Relaxed structures from a DFT study of SiMe4 adsorbed on bare Cu(111)

They can include metastable forms and reference structures, such as a clean host or a free molecule. Learned potentials proposed many of the starting structures, and made any amorphous part.

A slab (C4Cu64H12Si), relaxed in r2SCAN+rVV10 with the first 32 atoms held:
81
Lattice="10.07 0 0 -5.035 8.7209 0 0 0 27" pbc="T T F"
Cu 0 1.454 5
Cu 2.518 1.454 5
Cu 5.035 1.454 5
Cu 7.553 1.454 5
Cu -1.259 3.634 5
Cu 1.259 3.634 5
Cu 3.776 3.634 5
Cu 6.294 3.634 5
Cu -2.518 5.814 5
Cu 0 5.814 5
Cu 2.518 5.814 5
Cu 5.035 5.814 5
Cu -3.776 7.994 5
Cu -1.259 7.994 5
Cu 1.259 7.994 5
Cu 3.776 7.994 5
Cu 1.259 0.727 7.056
Cu 3.776 0.727 7.056
Cu 6.294 0.727 7.056
Cu 8.811 0.727 7.056
Cu 0 2.907 7.056
Cu 2.518 2.907 7.056
Cu 5.035 2.907 7.056
Cu 7.553 2.907 7.056
Cu -1.259 5.087 7.056
Cu 1.259 5.087 7.056
Cu 3.776 5.087 7.056
Cu 6.294 5.087 7.056
Cu -2.518 7.267 7.056
Cu 0 7.267 7.056
Cu 2.518 7.267 7.056
Cu 5.035 7.267 7.056
Cu 2.48 0.021 9.095
Cu 4.997 0.022 9.096
Cu 7.516 0.022 9.097
Cu 10.033 0.021 9.096
Cu 1.221 2.201 9.098
Cu 3.739 2.201 9.096
Cu 6.256 2.202 9.098
Cu 8.774 2.201 9.097
Cu -0.038 4.382 9.099
Cu 2.48 4.382 9.099
Cu 4.999 4.382 9.096
Cu 7.514 4.382 9.097
Cu -1.297 6.563 9.097
Cu 1.221 6.563 9.099
Cu 3.74 6.563 9.097
Cu 6.256 6.563 9.096
Cu -0.049 1.479 11.127
Cu 2.473 1.478 11.127
Cu 4.988 1.481 11.13
Cu 7.504 1.481 11.131
Cu -1.31 3.659 11.124
Cu 1.212 3.659 11.126
Cu 3.733 3.659 11.123
Cu 6.247 3.66 11.13
Cu -2.567 5.84 11.126
Cu -0.05 5.843 11.126
Cu 2.473 5.843 11.124
Cu 4.991 5.84 11.127
Cu -3.823 8.021 11.127
Cu -1.307 8.025 11.126
Cu 1.211 8.027 11.123
Cu 3.73 8.025 11.126
H 1.272 3.409 13.486
H -0.272 6.063 13.501
H 2.794 6.08 13.49
C 1.278 3.415 14.586
C -0.262 6.052 14.602
C 2.791 6.068 14.59
H 0.397 2.854 14.912
H 2.168 2.863 14.902
H -1.181 5.555 14.924
H 3.718 5.581 14.906
H -0.305 7.093 14.931
H 2.825 7.11 14.919
Si 1.272 5.175 15.226
C 1.28 5.169 17.098
H 0.403 4.654 17.496
H 2.167 4.663 17.488
H 1.277 6.186 17.497

A slab (C4Cu64H12Si), relaxed in r2SCAN+rVV10 with the first 32 atoms held:
81
Lattice="10.07 0 0 -5.035 8.7209 0 0 0 27" pbc="T T F"
Cu 0 1.454 5
Cu 2.518 1.454 5
Cu 5.035 1.454 5
Cu 7.553 1.454 5
Cu -1.259 3.634 5
Cu 1.259 3.634 5
Cu 3.776 3.634 5
Cu 6.294 3.634 5
Cu -2.518 5.814 5
Cu 0 5.814 5
Cu 2.518 5.814 5
Cu 5.035 5.814 5
Cu -3.776 7.994 5
Cu -1.259 7.994 5
Cu 1.259 7.994 5
Cu 3.776 7.994 5
Cu 1.259 0.727 7.056
Cu 3.776 0.727 7.056
Cu 6.294 0.727 7.056
Cu 8.811 0.727 7.056
Cu 0 2.907 7.056
Cu 2.518 2.907 7.056
Cu 5.035 2.907 7.056
Cu 7.553 2.907 7.056
Cu -1.259 5.087 7.056
Cu 1.259 5.087 7.056
Cu 3.776 5.087 7.056
Cu 6.294 5.087 7.056
Cu -2.518 7.267 7.056
Cu 0 7.267 7.056
Cu 2.518 7.267 7.056
Cu 5.035 7.267 7.056
Cu 2.479 0.022 9.098
Cu 4.998 0.022 9.098
Cu 7.517 0.022 9.096
Cu 10.032 0.022 9.096
Cu 1.221 2.201 9.096
Cu 3.739 2.202 9.098
Cu 6.257 2.202 9.097
Cu 8.774 2.2 9.097
Cu -0.036 4.381 9.097
Cu 2.48 4.382 9.098
Cu 4.997 4.382 9.099
Cu 7.515 4.38 9.097
Cu -1.296 6.563 9.099
Cu 1.224 6.563 9.095
Cu 3.739 6.563 9.097
Cu 6.256 6.562 9.098
Cu -0.047 1.48 11.129
Cu 2.469 1.484 11.127
Cu 4.989 1.483 11.128
Cu 7.506 1.48 11.129
Cu -1.304 3.657 11.125
Cu 1.213 3.659 11.127
Cu 3.729 3.661 11.131
Cu 6.245 3.659 11.128
Cu -2.566 5.84 11.124
Cu -0.043 5.84 11.12
Cu 2.475 5.841 11.127
Cu 4.987 5.841 11.129
Cu -3.827 8.021 11.126
Cu -1.306 8.024 11.127
Cu 1.216 8.025 11.123
Cu 3.73 8.022 11.129
H -2.212 5.09 13.511
H 0.701 6.051 13.503
H -1.605 8.089 13.469
C -2.215 5.12 14.611
C 0.687 6.072 14.602
C -1.587 8.107 14.569
H 4.125 0.192 14.865
H 1.05 5.099 14.945
H 6.825 5.306 14.925
H 1.407 6.833 14.916
H -2.596 8.371 14.897
H -1.93 4.123 14.957
Si -1.04 6.441 15.227
C -1.043 6.467 17.099
H -0.721 5.506 17.508
H -2.041 6.676 17.49
H -0.368 7.235 17.485

A slab (C4Cu64H12Si), relaxed in r2SCAN+rVV10 with the first 32 atoms held:
81
Lattice="10.07 0 0 -5.035 8.7209 0 0 0 27" pbc="T T F"
Cu 0 1.454 5
Cu 2.518 1.454 5
Cu 5.035 1.454 5
Cu 7.553 1.454 5
Cu -1.259 3.634 5
Cu 1.259 3.634 5
Cu 3.776 3.634 5
Cu 6.294 3.634 5
Cu -2.518 5.814 5
Cu 0 5.814 5
Cu 2.518 5.814 5
Cu 5.035 5.814 5
Cu -3.776 7.994 5
Cu -1.259 7.994 5
Cu 1.259 7.994 5
Cu 3.776 7.994 5
Cu 1.259 0.727 7.056
Cu 3.776 0.727 7.056
Cu 6.294 0.727 7.056
Cu 8.811 0.727 7.056
Cu 0 2.907 7.056
Cu 2.518 2.907 7.056
Cu 5.035 2.907 7.056
Cu 7.553 2.907 7.056
Cu -1.259 5.087 7.056
Cu 1.259 5.087 7.056
Cu 3.776 5.087 7.056
Cu 6.294 5.087 7.056
Cu -2.518 7.267 7.056
Cu 0 7.267 7.056
Cu 2.518 7.267 7.056
Cu 5.035 7.267 7.056
Cu 2.48 0.019 9.095
Cu 4.998 0.022 9.098
Cu 7.515 0.022 9.098
Cu 10.033 0.02 9.098
Cu 1.219 2.204 9.095
Cu 3.742 2.203 9.095
Cu 6.257 2.202 9.098
Cu 8.772 2.203 9.096
Cu -0.038 4.382 9.099
Cu 2.479 4.383 9.099
Cu 4.999 4.383 9.096
Cu 7.515 4.382 9.096
Cu -1.296 6.56 9.095
Cu 1.221 6.562 9.098
Cu 3.739 6.562 9.098
Cu 6.256 6.562 9.1
Cu -0.052 1.481 11.119
Cu 2.472 1.48 11.107
Cu 4.99 1.481 11.13
Cu 7.505 1.481 11.13
Cu -1.309 3.661 11.128
Cu 1.211 3.662 11.132
Cu 3.732 3.665 11.121
Cu 6.248 3.662 11.129
Cu -2.563 5.84 11.129
Cu -0.047 5.842 11.129
Cu 2.47 5.843 11.129
Cu 4.988 5.841 11.13
Cu -3.824 8.02 11.131
Cu -1.303 8.017 11.122
Cu 1.213 8.021 11.13
Cu 3.727 8.021 11.129
H 1.407 0.032 13.502
H 4.085 1.502 13.515
H 1.469 3.083 13.46
C 1.393 0.049 14.602
C 4.068 1.522 14.614
C 1.455 3.101 14.561
H 0.344 0.037 14.91
H 4.634 2.402 14.929
H 0.408 3.166 14.867
H 1.96 4.019 14.873
H -3.176 7.842 14.944
H 4.601 0.633 14.96
Si 2.298 1.566 15.228
C 2.274 1.592 17.099
H 2.76 0.706 17.513
H 1.251 1.618 17.481
H 2.796 2.469 17.489

A slab (C4Cu64H12Si), relaxed in r2SCAN+rVV10 with the first 32 atoms held:
81
Lattice="10.07 0 0 -5.035 8.7209 0 0 0 27" pbc="T T F"
Cu 0 1.454 5
Cu 2.518 1.454 5
Cu 5.035 1.454 5
Cu 7.553 1.454 5
Cu -1.259 3.634 5
Cu 1.259 3.634 5
Cu 3.776 3.634 5
Cu 6.294 3.634 5
Cu -2.518 5.814 5
Cu 0 5.814 5
Cu 2.518 5.814 5
Cu 5.035 5.814 5
Cu -3.776 7.994 5
Cu -1.259 7.994 5
Cu 1.259 7.994 5
Cu 3.776 7.994 5
Cu 1.259 0.727 7.056
Cu 3.776 0.727 7.056
Cu 6.294 0.727 7.056
Cu 8.811 0.727 7.056
Cu 0 2.907 7.056
Cu 2.518 2.907 7.056
Cu 5.035 2.907 7.056
Cu 7.553 2.907 7.056
Cu -1.259 5.087 7.056
Cu 1.259 5.087 7.056
Cu 3.776 5.087 7.056
Cu 6.294 5.087 7.056
Cu -2.518 7.267 7.056
Cu 0 7.267 7.056
Cu 2.518 7.267 7.056
Cu 5.035 7.267 7.056
Cu 2.479 0.022 9.099
Cu 4.997 0.022 9.098
Cu 7.516 0.022 9.096
Cu 10.032 0.022 9.096
Cu 1.221 2.2 9.095
Cu 3.738 2.202 9.098
Cu 6.256 2.202 9.098
Cu 8.773 2.201 9.099
Cu -0.038 4.38 9.097
Cu 2.48 4.382 9.098
Cu 4.997 4.382 9.097
Cu 7.514 4.38 9.097
Cu -1.297 6.564 9.096
Cu 1.224 6.564 9.095
Cu 3.739 6.563 9.097
Cu 6.254 6.563 9.096
Cu -0.047 1.48 11.129
Cu 2.469 1.482 11.129
Cu 4.987 1.482 11.13
Cu 7.504 1.48 11.128
Cu -1.307 3.659 11.128
Cu 1.213 3.657 11.124
Cu 3.729 3.66 11.13
Cu 6.242 3.66 11.127
Cu -2.569 5.842 11.117
Cu -0.045 5.841 11.113
Cu 2.473 5.841 11.127
Cu 4.987 5.841 11.129
Cu -3.827 8.022 11.127
Cu -1.307 8.023 11.129
Cu 1.213 8.025 11.124
Cu 3.729 8.022 11.129
H -1.743 4.355 13.496
H 0.996 5.747 13.485
H -1.591 7.398 13.505
C -1.725 4.348 14.596
C 0.993 5.74 14.585
C -1.569 7.4 14.605
H -1.274 3.402 14.905
H 7.305 4.356 14.932
H 1.502 4.825 14.9
H 1.594 6.593 14.912
H -2.604 7.498 14.944
H -1.023 8.294 14.915
Si -0.764 5.827 15.23
C -0.754 5.819 17.102
H -0.289 4.91 17.49
H -1.768 5.871 17.503
H -0.196 6.672 17.498

A slab (C4Cu64H12Si), relaxed in rev-vdW-DF2 with the first 32 atoms held:
81
Lattice="10.204 0 0 -5.102 8.8369 0 0 0 27.3591" pbc="T T F"
Cu 0 1.473 5.066
Cu 2.551 1.473 5.066
Cu 5.102 1.473 5.066
Cu 7.653 1.473 5.066
Cu -1.276 3.682 5.066
Cu 1.276 3.682 5.066
Cu 3.826 3.682 5.066
Cu 6.378 3.682 5.066
Cu -2.551 5.891 5.066
Cu 0 5.891 5.066
Cu 2.551 5.891 5.066
Cu 5.102 5.891 5.066
Cu -3.826 8.1 5.066
Cu -1.276 8.1 5.066
Cu 1.276 8.1 5.066
Cu 3.826 8.1 5.066
Cu 1.276 0.737 7.15
Cu 3.826 0.737 7.15
Cu 6.378 0.737 7.15
Cu 8.928 0.737 7.15
Cu 0 2.946 7.15
Cu 2.551 2.946 7.15
Cu 5.102 2.946 7.15
Cu 7.653 2.946 7.15
Cu -1.276 5.155 7.15
Cu 1.276 5.155 7.15
Cu 3.826 5.155 7.15
Cu 6.378 5.155 7.15
Cu -2.551 7.364 7.15
Cu 0 7.364 7.15
Cu 2.552 7.364 7.15
Cu 5.102 7.364 7.15
Cu 2.516 0.019 9.215
Cu 5.067 0.02 9.215
Cu 7.619 0.02 9.216
Cu 10.17 0.019 9.215
Cu 1.241 2.227 9.214
Cu 3.793 2.228 9.216
Cu 6.343 2.229 9.217
Cu 8.894 2.227 9.215
Cu -0.035 4.438 9.214
Cu 2.518 4.438 9.216
Cu 5.068 4.438 9.216
Cu 7.617 4.438 9.215
Cu -1.311 6.648 9.214
Cu 1.242 6.648 9.216
Cu 3.793 6.647 9.217
Cu 6.343 6.647 9.215
Cu -0.043 1.494 11.274
Cu 2.511 1.495 11.275
Cu 5.06 1.497 11.279
Cu 7.61 1.496 11.279
Cu -1.32 3.704 11.27
Cu 1.234 3.703 11.267
Cu 3.787 3.704 11.274
Cu 6.335 3.705 11.278
Cu -2.595 5.915 11.275
Cu -0.044 5.916 11.268
Cu 2.51 5.915 11.277
Cu 5.062 5.914 11.277
Cu -3.868 8.124 11.277
Cu -1.318 8.127 11.275
Cu 1.233 8.127 11.274
Cu 3.785 8.125 11.276
H 2.355 5.832 13.743
H 0.817 3.146 13.752
H -0.737 5.828 13.764
C 2.354 5.824 14.85
C 0.826 3.161 14.859
C -0.716 5.817 14.87
H -0.061 2.603 15.197
H 1.721 2.608 15.185
H -1.639 5.319 15.207
H 3.285 5.331 15.173
H -0.753 6.866 15.207
H 2.391 6.874 15.182
Si 0.825 4.934 15.493
C 0.837 4.932 17.376
H -0.048 4.417 17.779
H 1.73 4.42 17.767
H 0.838 5.958 17.775

A slab (C4Cu64H12Si), relaxed in vdW-DF2 with the first 32 atoms held:
81
Lattice="10.6168 0 0 -5.3084 9.1944 0 0 0 28.4661" pbc="T T F"
Cu 0 1.533 5.271
Cu 2.655 1.533 5.271
Cu 5.308 1.533 5.271
Cu 7.963 1.533 5.271
Cu -1.327 3.831 5.271
Cu 1.327 3.831 5.271
Cu 3.981 3.831 5.271
Cu 6.636 3.831 5.271
Cu -2.655 6.13 5.271
Cu 0 6.13 5.271
Cu 2.655 6.13 5.271
Cu 5.308 6.13 5.271
Cu -3.981 8.428 5.271
Cu -1.327 8.428 5.271
Cu 1.327 8.428 5.271
Cu 3.981 8.428 5.271
Cu 1.327 0.766 7.439
Cu 3.981 0.766 7.439
Cu 6.636 0.766 7.439
Cu 9.289 0.766 7.439
Cu 0 3.065 7.439
Cu 2.655 3.065 7.439
Cu 5.308 3.065 7.439
Cu 7.963 3.065 7.439
Cu -1.327 5.363 7.439
Cu 1.327 5.363 7.439
Cu 3.981 5.363 7.439
Cu 6.636 5.363 7.439
Cu -2.655 7.662 7.439
Cu 0 7.662 7.439
Cu 2.655 7.662 7.439
Cu 5.308 7.662 7.439
Cu 2.63 0.012 9.587
Cu 5.284 0.014 9.587
Cu 7.939 0.014 9.588
Cu 10.594 0.012 9.587
Cu 1.304 2.309 9.587
Cu 3.958 2.31 9.588
Cu 6.612 2.311 9.59
Cu 9.266 2.31 9.588
Cu -0.025 4.609 9.586
Cu 2.632 4.609 9.586
Cu 5.286 4.61 9.587
Cu 7.938 4.61 9.588
Cu -1.352 6.909 9.587
Cu 1.304 6.91 9.586
Cu 3.959 6.909 9.587
Cu 6.612 6.909 9.587
Cu -0.025 1.543 11.74
Cu 2.632 1.543 11.741
Cu 5.285 1.544 11.746
Cu 7.938 1.545 11.746
Cu -1.354 3.842 11.738
Cu 1.303 3.841 11.732
Cu 3.959 3.842 11.738
Cu 6.611 3.843 11.745
Cu -2.68 6.141 11.741
Cu -0.026 6.143 11.733
Cu 2.632 6.142 11.733
Cu 5.287 6.141 11.741
Cu -4.005 8.44 11.744
Cu -1.351 8.442 11.741
Cu 1.303 8.443 11.738
Cu 3.958 8.442 11.741
H 2.83 6.24 14.438
H 1.267 3.516 14.456
H -0.309 6.234 14.451
C -0.283 6.225 15.547
C 2.814 6.231 15.534
C 1.27 3.547 15.552
H 0.387 2.998 15.896
H 2.156 3 15.89
H -1.198 5.733 15.89
H 3.733 5.742 15.87
H -0.317 7.267 15.882
H 2.847 7.273 15.87
Si 1.27 5.337 16.18
C 1.277 5.344 18.075
H 0.396 4.836 18.477
H 2.161 4.836 18.471
H 1.278 6.365 18.468
